Relaxed structures from a DFT study of these cases:
- the reaction [C2H3O2]* + Ru(dmbd)(CO)3 → [C2H3O2]Ru(dmbd)(CO)2* + CO (Ru(dmbd)(CO)3 = tricarbonyl(2,3-dimethylbutadiene)ruthenium) at a full inhibitor layer of acetic acid (bound by AcOH + OH* → C2H3O2* + H2O; 0.7 per nm²) on methylated amorphous SiO2 (a model of SiOCH), with 2.8 Si-CH3 and 1.4 OH per nm²
- the reaction O-H* + Ru(dmbd)(CO)3 → O-Ru(CO)3(dmbd·H)* (Ru(dmbd)(CO)3 = tricarbonyl(2,3-dimethylbutadiene)ruthenium) at a full inhibitor layer of acetic acid (bound by AcOH + OH* → C2H3O2* + H2O; 0.7 per nm²) on methylated amorphous SiO2 (a model of SiOCH), with 2.8 Si-CH3 and 1.4 OH per nm²
- the reaction Ru(dmbd)(CO)3 → Ru(dmbd)(CO)2* + CO (Ru(dmbd)(CO)3 = tricarbonyl(2,3-dimethylbutadiene)ruthenium) at a full inhibitor layer of acetic acid (bound by AcOH + OH* → C2H3O2* + H2O; 0.7 per nm²) on methylated amorphous SiO2 (a model of SiOCH), with 2.8 Si-CH3 and 1.4 OH per nm²
- tricarbonyl(2,3-dimethylbutadiene)ruthenium adsorbed on a full inhibitor layer of acetic acid (bound by AcOH + OH* → C2H3O2* + H2O; 0.7 per nm²) on methylated amorphous SiO2 (a model of SiOCH), with 2.8 Si-CH3 and 1.4 OH per nm²

They can include metastable forms and reference structures, such as a clean host or a free molecule. Learned potentials proposed many of the starting structures, and made any amorphous part.

A slab (C6H22O57Si29), relaxed in r2SCAN+rVV10 with the first 34 atoms held:
114
Lattice="12.0481 0 0 -0.1842 12.0409 0 0 0 25" pbc="T T F"
H 6.495 8.504 6
H 1.397 2.37 6.221
H 5.891 4.253 6.189
H 11.44 11.547 6.235
O 0.269 11.591 6.618
O 0.771 2.226 6.933
O 8.161 3.645 7.092
H 10.633 4.226 7.212
Si 6.606 3.958 7.436
Si 6.571 8.685 7.449
Si 0.771 0.764 7.654
O 7.192 10.182 7.744
H 2.94 4.14 7.884
Si 9.444 3.98 8.027
O 5.941 2.668 8.148
O 7.549 7.546 8.092
O 5.076 8.57 8.086
O 2.237 0.405 8.21
O 6.488 5.182 8.481
O 9.145 0.083 8.704
O 11.695 0.874 8.784
O 9.067 5.368 8.81
O 3.884 10.753 8.875
O 9.703 2.679 8.951
Si 7.654 6.183 8.968
Si 7.948 10.878 9.001
Si 3.326 0.06 9.347
Si 10.2 1.178 9.301
Si 4.285 9.267 9.312
O 8.806 9.659 9.647
O 2.968 8.441 9.835
O 6.863 11.426 10.101
O 5.329 9.28 10.562
O 2.308 11.819 10.685
Si 3.015 4.296 9.331
O 3.008 5.892 9.465
O 4.475 1.163 9.659
Si 5.365 2.514 9.667
O 4.384 3.746 9.99
O 1.804 3.595 10.154
O 7.305 6.458 10.516
Si 2.85 7.022 10.578
O 6.54 2.628 10.802
O 10.323 1.091 10.906
Si 9.198 9.48 11.215
O 1.408 6.79 11.289
O 11.731 3.263 11.549
O 10.673 10.023 11.498
O 4.138 7.027 11.577
Si 1.306 3.308 11.671
O 9.017 7.965 11.717
Si 7.087 11.466 11.715
Si 10.471 2.337 11.926
O 9.041 3.154 11.882
Si 7.675 7.087 11.95
Si 4.97 8.397 11.918
Si 7.575 2.411 12.031
Si 2.003 0.285 12.138
O 7.932 0.846 12.062
O 8.17 10.349 12.099
O 1.966 1.922 12.219
O 0.309 11.82 12.294
O 6.411 7.958 12.516
O 1.69 4.571 12.647
O 5.858 11.271 12.743
Si 1.158 6.117 12.751
Si 11.443 10.606 12.791
O 3.989 9.229 12.887
O 8.01 5.96 13.032
O 2.758 11.586 13.223
O 0.267 9.352 13.308
O 10.766 1.822 13.423
O 11.696 6.118 13.354
O 7.055 2.762 13.528
H 9.197 3.884 13.737
O 1.927 7.164 13.743
O 10.405 11.243 13.896
Si 3.35 10.271 13.961
Si 1.136 8.471 14.357
Si 5.949 11.25 14.409
Si 10.279 0.696 14.467
O 9.158 4.267 14.624
Si 8.5 5.766 14.574
H 7.065 9.127 14.673
H 8.269 10.403 14.748
O 8.746 1.009 14.812
O 6.202 0.733 14.93
Si 7.35 1.87 14.898
Si 11.306 6.468 14.935
O 2.27 9.482 14.89
O 9.714 6.791 14.969
C 7.261 10.133 15.048
O 4.524 10.711 14.956
O 1.044 0.396 15.186
H 6.229 5.456 15.425
O 0.066 7.835 15.393
C 7.092 6.056 15.716
H 6.801 7.107 15.661
H 11.392 4.154 15.754
O 11.039 0.911 15.927
H 0.881 5.007 16.015
C 11.841 5.102 16.049
C 0.323 0.734 16.09
H 7.206 10.11 16.139
C 7.224 2.774 16.488
H 6.314 3.372 16.533
H 8.082 3.409 16.687
H 7.342 5.834 16.754
H 11.56 5.317 17.082
H 7.157 2.016 17.272
C 0.76 1.008 17.491
H 1.831 0.856 17.58
H 0.496 2.032 17.759
H 0.224 0.349 18.175

A slab (C15H32O60RuSi29), relaxed in r2SCAN+rVV10 with the first 34 atoms held:
137
Lattice="12.0481 0 0 -0.1842 12.0409 0 0 0 30" pbc="T T F"
H 6.495 8.504 6
H 1.397 2.37 6.221
H 5.891 4.253 6.189
H 11.44 11.547 6.235
O 0.269 11.591 6.618
O 0.771 2.226 6.933
O 8.161 3.645 7.092
H 10.633 4.226 7.212
Si 6.606 3.958 7.436
Si 6.571 8.685 7.449
Si 0.771 0.764 7.654
O 7.192 10.182 7.744
H 2.94 4.14 7.884
Si 9.444 3.98 8.027
O 5.941 2.668 8.148
O 7.549 7.546 8.092
O 5.076 8.57 8.086
O 2.237 0.405 8.21
O 6.488 5.182 8.481
O 9.145 0.083 8.704
O 11.695 0.874 8.784
O 9.067 5.368 8.81
O 3.884 10.753 8.875
O 9.703 2.679 8.951
Si 7.654 6.183 8.968
Si 7.948 10.878 9.001
Si 3.326 0.06 9.346
Si 10.2 1.178 9.301
Si 4.285 9.267 9.312
O 8.806 9.659 9.647
O 2.968 8.441 9.835
O 6.863 11.426 10.101
O 5.329 9.28 10.562
O 2.308 11.819 10.685
Si 3.013 4.297 9.327
O 3.021 5.893 9.45
O 4.474 1.162 9.656
Si 5.361 2.513 9.667
O 4.377 3.743 9.989
O 1.792 3.608 10.143
O 7.301 6.453 10.516
Si 2.86 7.018 10.565
O 6.525 2.623 10.81
O 10.321 1.092 10.905
Si 9.187 9.478 11.221
O 1.413 6.787 11.264
O 11.699 3.29 11.517
O 10.653 10.023 11.543
Si 1.272 3.311 11.65
O 4.143 7.021 11.57
O 9.012 7.96 11.711
Si 7.08 11.467 11.717
Si 10.448 2.356 11.906
O 9.016 3.163 11.859
Si 4.974 8.39 11.913
Si 7.561 2.409 12.037
Si 7.674 7.079 11.951
Si 1.991 0.277 12.137
O 7.929 0.846 12.064
O 8.154 10.343 12.101
O 1.901 1.911 12.188
O 0.32 11.761 12.322
O 6.411 7.952 12.516
O 1.659 4.567 12.637
Si 1.154 6.123 12.723
O 5.852 11.276 12.75
Si 11.418 10.591 12.846
O 3.988 9.228 12.872
O 8.012 5.956 13.035
O 2.758 11.595 13.229
O 11.691 6.187 13.31
O 10.747 1.85 13.402
O 0.174 9.307 13.407
O 7.063 2.759 13.541
H 9.169 3.879 13.742
O 1.936 7.156 13.721
Si 3.357 10.27 13.944
O 10.428 11.282 13.959
C 3.957 2.843 14.192
Si 1.139 8.435 14.372
Si 5.952 11.248 14.417
Si 10.292 0.751 14.487
O 9.146 4.264 14.628
Si 8.496 5.766 14.582
H 7.067 9.123 14.688
O 8.75 1.016 14.83
H 8.27 10.404 14.752
O 6.206 0.73 14.941
Si 7.352 1.873 14.917
Si 11.311 6.398 14.915
O 2.268 9.47 14.856
O 9.736 6.775 14.954
O 4.519 10.706 14.953
O 1.093 0.858 15.102
C 7.262 10.132 15.055
O 3.65 3.139 15.236
H 11.681 4.021 15.175
H 6.21 5.506 15.384
O 0.141 7.728 15.466
C 7.087 6.063 15.717
H 6.837 7.126 15.712
C 11.835 4.885 15.824
O 11.066 1.085 15.913
C 0.365 1.178 16.012
H 0.843 4.943 16.095
H 7.216 10.112 16.147
C 7.215 2.781 16.502
H 6.314 3.393 16.538
H 8.08 3.404 16.711
H 11.256 4.729 16.733
H 7.316 5.792 16.746
H 11.655 10.719 16.659
H 1.981 11.136 16.695
C 0.805 1.692 17.341
H 7.129 2.025 17.287
H 1.884 1.811 17.354
H 2.938 9.852 17.428
H 0.314 2.642 17.555
C 2.183 10.613 17.626
C 11.667 10.287 17.656
C 10.028 7.715 17.78
Ru 11.857 8.125 17.892
O 8.901 7.557 17.977
H 0.493 0.983 18.11
C 0.925 10.062 18.232
H 10.847 10.626 18.282
H 2.626 11.331 18.325
C 0.443 6.447 18.459
O 0.83 5.463 18.925
H 3.103 8.787 19.352
C 0.985 9.248 19.384
C 11.754 8.774 19.878
H 10.945 9.487 20.014
C 2.273 8.874 20.052
H 2.168 7.929 20.585
H 11.792 8.027 20.666
H 2.542 9.636 20.791

A slab (C14H32O59RuSi29), relaxed in r2SCAN+rVV10 with the first 34 atoms held:
135
Lattice="12.0481 0 0 -0.1842 12.0409 0 0 0 30" pbc="T T F"
H 6.495 8.504 6
H 1.397 2.37 6.221
H 5.891 4.253 6.189
H 11.44 11.547 6.235
O 0.269 11.591 6.618
O 0.771 2.226 6.933
O 8.161 3.645 7.092
H 10.633 4.226 7.212
Si 6.606 3.958 7.436
Si 6.571 8.685 7.449
Si 0.771 0.764 7.654
O 7.192 10.182 7.744
H 2.94 4.14 7.884
Si 9.444 3.98 8.027
O 5.941 2.668 8.148
O 7.549 7.546 8.092
O 5.076 8.57 8.086
O 2.237 0.405 8.21
O 6.488 5.182 8.481
O 9.145 0.083 8.704
O 11.695 0.874 8.784
O 9.067 5.368 8.81
O 3.884 10.753 8.875
O 9.703 2.679 8.951
Si 7.654 6.183 8.968
Si 7.948 10.878 9.001
Si 3.326 0.06 9.346
Si 10.2 1.178 9.301
Si 4.285 9.267 9.312
O 8.806 9.659 9.647
O 2.968 8.441 9.835
O 6.863 11.426 10.101
O 5.329 9.28 10.562
O 2.308 11.819 10.685
Si 3.012 4.295 9.328
O 3.018 5.891 9.449
O 4.474 1.162 9.657
Si 5.361 2.513 9.665
O 4.379 3.743 9.99
O 1.797 3.601 10.149
O 7.303 6.455 10.516
Si 2.86 7.017 10.564
O 6.53 2.624 10.802
O 10.321 1.091 10.905
Si 9.192 9.48 11.22
O 1.415 6.788 11.264
O 11.712 3.274 11.528
O 10.658 10.028 11.541
O 4.146 7.018 11.565
Si 1.286 3.306 11.66
O 9.016 7.962 11.711
Si 7.08 11.465 11.717
Si 10.452 2.35 11.913
O 9.02 3.16 11.865
Si 7.677 7.082 11.95
Si 4.975 8.388 11.912
Si 7.562 2.409 12.033
Si 1.999 0.276 12.142
O 7.926 0.845 12.062
O 8.158 10.345 12.101
O 1.935 1.913 12.203
O 0.323 11.771 12.33
O 6.413 7.954 12.515
O 1.665 4.569 12.639
Si 1.155 6.122 12.722
O 5.852 11.269 12.747
Si 11.417 10.599 12.847
O 3.985 9.22 12.87
O 8.013 5.958 13.032
O 2.762 11.586 13.23
O 11.69 6.184 13.307
O 10.744 1.847 13.41
O 0.17 9.314 13.414
O 7.038 2.76 13.527
H 9.164 3.879 13.743
O 1.931 7.158 13.721
Si 3.357 10.261 13.945
O 10.414 11.283 13.954
Si 1.133 8.436 14.373
Si 5.949 11.246 14.415
Si 10.271 0.749 14.489
O 9.129 4.26 14.63
Si 8.49 5.767 14.581
H 7.07 9.128 14.7
H 8.272 10.409 14.744
O 8.728 1.023 14.819
O 6.185 0.731 14.93
Si 7.327 1.877 14.906
Si 11.309 6.394 14.912
O 2.266 9.465 14.859
O 9.734 6.771 14.952
O 4.523 10.689 14.954
O 1.063 0.797 15.139
C 7.267 10.141 15.057
H 11.661 4.013 15.168
H 6.201 5.528 15.381
O 0.137 7.723 15.467
C 7.084 6.075 15.715
H 6.845 7.14 15.714
C 11.826 4.875 15.816
O 11.032 1.072 15.925
C 0.331 1.139 16.037
H 0.837 4.924 16.079
H 7.228 10.131 16.149
C 7.186 2.786 16.49
H 6.284 3.397 16.52
H 8.048 3.411 16.702
H 11.253 4.724 16.73
H 7.311 5.798 16.744
H 11.62 10.698 16.712
H 1.951 11.11 16.706
H 7.097 2.031 17.275
C 0.765 1.656 17.367
H 1.846 1.761 17.39
H 2.926 9.837 17.432
H 0.283 2.611 17.574
C 2.166 10.591 17.635
C 11.652 10.252 17.702
C 10.049 7.647 17.813
Ru 11.872 8.088 17.905
O 8.928 7.466 18.025
H 0.44 0.953 18.137
C 0.92 10.031 18.257
H 10.835 10.566 18.344
H 2.609 11.315 18.328
C 0.494 6.414 18.44
O 0.912 5.438 18.894
H 3.123 8.766 19.347
C 1 9.206 19.401
C 11.781 8.708 19.902
C 2.298 8.843 20.054
H 10.963 9.408 20.057
H 2.207 7.894 20.584
H 11.837 7.952 20.678
H 2.567 9.605 20.794

A slab (C6H22O57Si29), relaxed in r2SCAN+rVV10 with the first 34 atoms held:
114
Lattice="12.0481 0 0 -0.1842 12.0409 0 0 0 25" pbc="T T F"
H 6.495 8.504 6
H 1.397 2.37 6.221
H 5.891 4.253 6.189
H 11.44 11.547 6.235
O 0.269 11.591 6.618
O 0.771 2.226 6.933
O 8.161 3.645 7.092
H 10.633 4.226 7.212
Si 6.606 3.958 7.436
Si 6.571 8.685 7.449
Si 0.771 0.764 7.654
O 7.192 10.182 7.744
H 2.94 4.14 7.884
Si 9.444 3.98 8.027
O 5.941 2.668 8.148
O 7.549 7.546 8.092
O 5.076 8.57 8.086
O 2.237 0.405 8.21
O 6.488 5.182 8.481
O 9.145 0.083 8.704
O 11.695 0.874 8.784
O 9.067 5.368 8.81
O 3.884 10.753 8.875
O 9.703 2.679 8.951
Si 7.654 6.183 8.968
Si 7.948 10.878 9.001
Si 3.326 0.06 9.347
Si 10.2 1.178 9.301
Si 4.285 9.267 9.312
O 8.806 9.659 9.647
O 2.968 8.441 9.835
O 6.863 11.426 10.101
O 5.329 9.28 10.562
O 2.308 11.819 10.685
Si 3.015 4.299 9.331
O 3.007 5.893 9.474
O 4.473 1.164 9.662
Si 5.366 2.514 9.67
O 4.385 3.747 9.989
O 1.803 3.595 10.149
O 7.306 6.462 10.517
Si 2.846 7.025 10.584
O 6.533 2.622 10.815
O 10.327 1.088 10.903
Si 9.201 9.478 11.211
O 1.405 6.799 11.297
O 11.728 3.266 11.539
O 10.681 10.025 11.472
O 4.134 7.034 11.585
Si 1.3 3.318 11.666
O 9.018 7.966 11.72
Si 7.095 11.466 11.714
Si 10.466 2.341 11.917
O 9.039 3.159 11.863
Si 4.966 8.403 11.919
Si 7.58 2.409 12.038
Si 7.672 7.09 11.954
Si 2.007 0.297 12.132
O 7.943 0.844 12.063
O 8.18 10.352 12.098
O 1.965 1.93 12.212
O 0.314 11.835 12.328
O 6.407 7.967 12.516
O 1.687 4.578 12.64
O 5.865 11.269 12.742
Si 1.156 6.123 12.758
Si 11.443 10.599 12.771
O 3.974 9.252 12.868
O 7.998 5.965 13.039
O 0.28 9.352 13.28
O 2.734 11.618 13.259
O 10.756 1.819 13.407
O 11.697 6.128 13.363
O 7.089 2.747 13.547
H 9.219 3.9 13.738
O 1.93 7.169 13.749
O 10.409 11.231 13.877
Si 3.35 10.283 13.959
Si 1.135 8.478 14.349
Si 5.962 11.24 14.409
Si 10.321 0.693 14.47
O 9.171 4.281 14.625
Si 8.5 5.773 14.581
H 7.055 9.101 14.664
H 8.271 10.367 14.742
O 6.241 0.717 14.936
O 8.789 0.991 14.856
Si 7.388 1.857 14.919
Si 11.299 6.481 14.945
O 2.259 9.504 14.882
O 4.528 10.715 14.948
O 9.707 6.812 14.958
C 7.26 10.104 15.041
H 6.231 5.457 15.444
O 0.048 7.868 15.38
C 7.1 6.047 15.736
H 6.814 7.1 15.709
O 11.285 0.934 15.765
H 11.461 4.167 15.769
H 0.883 5.097 16.104
C 11.839 5.141 16.077
H 7.2 10.077 16.132
H 10.824 10.321 16.38
C 7.257 2.761 16.506
H 6.346 3.358 16.551
H 8.115 3.395 16.707
H 7.36 5.802 16.766
H 9.433 11.235 16.944
C 11.454 0.291 16.962
H 11.499 5.335 17.096
C 10.496 11.056 17.118
H 7.186 2.005 17.292
O 0.136 0.761 17.783
H 10.647 10.661 18.118

A slab (C15H32O60RuSi29), relaxed in r2SCAN+rVV10 with the first 34 atoms held:
137
Lattice="12.0481 0 0 -0.1842 12.0409 0 0 0 30" pbc="T T F"
H 6.495 8.504 6
H 1.397 2.37 6.221
H 5.891 4.253 6.189
H 11.44 11.547 6.236
O 0.269 11.591 6.618
O 0.771 2.226 6.933
O 8.161 3.645 7.092
H 10.633 4.226 7.212
Si 6.606 3.958 7.436
Si 6.571 8.685 7.449
Si 0.771 0.764 7.654
O 7.192 10.182 7.744
H 2.94 4.14 7.884
Si 9.444 3.98 8.027
O 5.941 2.668 8.148
O 7.549 7.546 8.092
O 5.076 8.57 8.086
O 2.237 0.405 8.21
O 6.488 5.182 8.481
O 9.145 0.083 8.704
O 11.695 0.874 8.784
O 9.067 5.368 8.81
O 3.884 10.753 8.875
O 9.703 2.679 8.951
Si 7.654 6.183 8.968
Si 7.948 10.878 9.001
Si 3.326 0.06 9.346
Si 10.2 1.178 9.301
Si 4.285 9.267 9.312
O 8.806 9.659 9.647
O 2.968 8.441 9.835
O 6.863 11.426 10.101
O 5.329 9.28 10.562
O 2.308 11.819 10.685
Si 3.018 4.302 9.331
O 3.006 5.896 9.47
O 4.47 1.166 9.661
Si 5.366 2.514 9.671
O 4.388 3.75 9.988
O 1.808 3.6 10.152
O 7.304 6.464 10.514
Si 2.847 7.025 10.585
O 6.529 2.615 10.82
O 10.327 1.094 10.903
Si 9.199 9.48 11.214
O 1.41 6.793 11.304
O 11.728 3.278 11.527
O 10.673 10.036 11.492
O 4.139 7.03 11.58
Si 1.301 3.321 11.667
O 9.02 7.966 11.717
Si 7.092 11.468 11.716
O 9.031 3.166 11.849
Si 10.462 2.358 11.904
Si 4.97 8.399 11.919
Si 7.579 2.409 12.042
Si 7.674 7.089 11.951
Si 2.005 0.294 12.13
O 7.944 0.844 12.073
O 8.175 10.351 12.099
O 1.96 1.928 12.208
O 0.311 11.838 12.338
O 6.412 7.967 12.515
O 1.688 4.574 12.651
O 5.862 11.268 12.741
Si 1.156 6.122 12.769
Si 11.437 10.609 12.791
O 3.978 9.239 12.874
O 7.997 5.957 13.029
O 2.735 11.599 13.244
O 0.265 9.36 13.307
O 10.752 1.847 13.397
O 11.699 6.122 13.376
O 7.094 2.753 13.551
H 9.219 3.91 13.753
O 1.929 7.174 13.755
O 10.414 11.261 13.903
Si 3.354 10.274 13.958
Si 1.131 8.477 14.364
Si 5.967 11.241 14.408
Si 10.328 0.731 14.47
O 9.152 4.288 14.638
Si 8.488 5.784 14.577
H 3.691 2.004 14.668
H 7.084 9.108 14.664
H 8.279 10.392 14.753
O 6.259 0.717 14.926
O 8.813 1.037 14.902
Si 7.386 1.876 14.936
O 9.693 6.833 14.933
O 2.259 9.505 14.886
O 4.53 10.72 14.944
Si 11.281 6.482 14.955
C 7.269 10.113 15.043
H 2.224 2.903 15.096
H 2.268 1.145 15.237
C 2.853 2.056 15.372
H 6.228 5.44 15.411
O 0.048 7.859 15.393
O 11.354 1.006 15.729
C 7.076 6.056 15.715
H 6.763 7.101 15.671
H 11.4 4.165 15.766
H 2.924 4.69 15.853
C 11.757 5.137 16.104
H 7.203 10.084 16.134
H 0.794 5.093 16.207
C 7.197 2.778 16.516
H 6.257 3.33 16.545
H 10.823 10.403 16.453
H 8.022 3.448 16.737
C 3.356 2.126 16.782
H 4.352 5.158 16.768
H 7.321 5.826 16.752
C 11.582 0.367 16.896
C 3.357 4.707 16.852
H 9.509 11.418 17.035
H 3.117 12.03 17.043
H 11.355 5.321 17.103
C 10.57 11.192 17.167
H 7.138 2.021 17.303
C 3.568 0.919 17.537
C 3.485 3.351 17.479
H 2.77 5.378 17.484
O 0.374 0.779 17.655
H 4.432 0.835 18.187
H 10.755 10.839 18.177
Ru 2.027 2.095 18.564
C 3.76 3.225 18.903
C 0.87 3.467 19.124
H 4.588 2.599 19.23
H 3.687 4.144 19.479
O 0.202 4.347 19.461
C 2.014 1.125 20.177
O 2.17 0.619 21.199
O 6.635 11.044 22.852
C 7.163 10.213 23.397

A slab (C14H32O59RuSi29), relaxed in r2SCAN+rVV10 with the first 34 atoms held:
135
Lattice="12.0481 0 0 -0.1842 12.0409 0 0 0 30" pbc="T T F"
H 6.495 8.504 6
H 1.397 2.37 6.221
H 5.891 4.253 6.189
H 11.44 11.547 6.235
O 0.269 11.591 6.618
O 0.771 2.226 6.933
O 8.161 3.645 7.092
H 10.633 4.226 7.212
Si 6.606 3.958 7.436
Si 6.571 8.685 7.449
Si 0.771 0.764 7.654
O 7.192 10.182 7.744
H 2.94 4.14 7.884
Si 9.444 3.98 8.027
O 5.941 2.668 8.148
O 7.549 7.546 8.092
O 5.076 8.57 8.086
O 2.237 0.405 8.21
O 6.488 5.182 8.481
O 9.145 0.083 8.704
O 11.695 0.874 8.784
O 9.067 5.368 8.81
O 3.884 10.753 8.875
O 9.703 2.679 8.951
Si 7.654 6.183 8.968
Si 7.948 10.878 9.001
Si 3.326 0.06 9.346
Si 10.2 1.178 9.301
Si 4.285 9.267 9.312
O 8.806 9.659 9.647
O 2.968 8.441 9.835
O 6.863 11.426 10.101
O 5.329 9.28 10.562
O 2.308 11.819 10.685
Si 3.006 4.295 9.33
O 2.977 5.888 9.484
O 4.47 1.167 9.664
Si 5.363 2.52 9.668
O 4.379 3.752 9.987
O 1.798 3.568 10.134
O 7.304 6.467 10.514
Si 2.837 7.028 10.589
O 6.532 2.644 10.806
O 10.321 1.083 10.903
Si 9.197 9.485 11.217
O 1.397 6.817 11.31
O 11.724 3.257 11.535
O 10.673 10.031 11.505
O 4.132 7.03 11.58
Si 1.296 3.309 11.654
O 9.013 7.972 11.721
Si 7.087 11.473 11.715
Si 10.465 2.333 11.921
O 9.04 3.155 11.875
Si 4.968 8.398 11.915
O 7.923 0.858 12.046
Si 7.569 2.422 12.036
Si 7.67 7.091 11.953
Si 2.006 0.291 12.132
O 8.18 10.367 12.101
O 1.961 1.925 12.217
O 0.314 11.832 12.333
O 6.406 7.967 12.517
O 1.685 4.576 12.612
O 5.861 11.269 12.745
Si 1.15 6.117 12.763
Si 11.451 10.597 12.798
O 3.973 9.249 12.857
O 7.993 5.959 13.029
O 0.305 9.354 13.286
O 2.721 11.609 13.273
O 10.775 1.802 13.406
O 11.701 6.112 13.384
O 7.057 2.77 13.534
H 9.226 3.915 13.691
O 1.938 7.147 13.762
O 10.463 11.24 13.943
Si 3.359 10.269 13.957
Si 1.145 8.461 14.356
Si 5.958 11.259 14.415
Si 10.276 0.702 14.472
H 4.171 3.431 14.479
O 9.191 4.278 14.586
Si 8.503 5.763 14.57
H 8.263 10.36 14.718
O 8.728 0.963 14.757
H 2.547 2.85 14.789
H 7.018 9.119 14.758
O 6.196 0.746 14.917
Si 7.359 1.869 14.904
O 9.696 6.819 14.942
O 2.282 9.476 14.885
O 4.526 10.716 14.948
Si 11.288 6.482 14.964
H 2.936 4.554 15.051
C 7.258 10.139 15.066
C 3.313 3.538 15.153
H 6.25 5.375 15.435
O 0.051 7.866 15.382
H 1.115 11.583 15.461
C 7.097 5.999 15.724
H 6.771 7.042 15.69
O 11.014 1.02 15.89
H 11.349 4.202 15.895
H 3.607 1.086 16.126
C 11.784 5.169 16.139
H 0.823 5.055 16.162
H 7.244 10.176 16.158
C 0.195 1.037 16.435
C 7.334 2.746 16.507
H 3.067 5.898 16.547
C 0.724 11.775 16.463
C 3.713 3.185 16.553
H 6.437 3.352 16.634
H 8.219 3.357 16.664
H 0.039 10.963 16.705
H 7.363 5.769 16.756
C 3.847 1.795 16.913
O 0.604 2.088 16.878
H 11.477 5.438 17.153
H 1.562 11.815 17.154
H 7.307 1.97 17.276
H 4.647 6.101 17.3
C 3.669 5.624 17.414
H 4.68 1.475 17.53
C 3.835 4.143 17.591
Ru 2.32 2.672 18.217
H 3.204 6.058 18.3
C 4.09 3.581 18.91
H 4.894 2.858 19.027
C 1.201 3.867 19.151
C 2.217 1.263 19.451
H 4.034 4.278 19.74
O 0.545 4.627 19.717
O 2.307 0.443 20.258
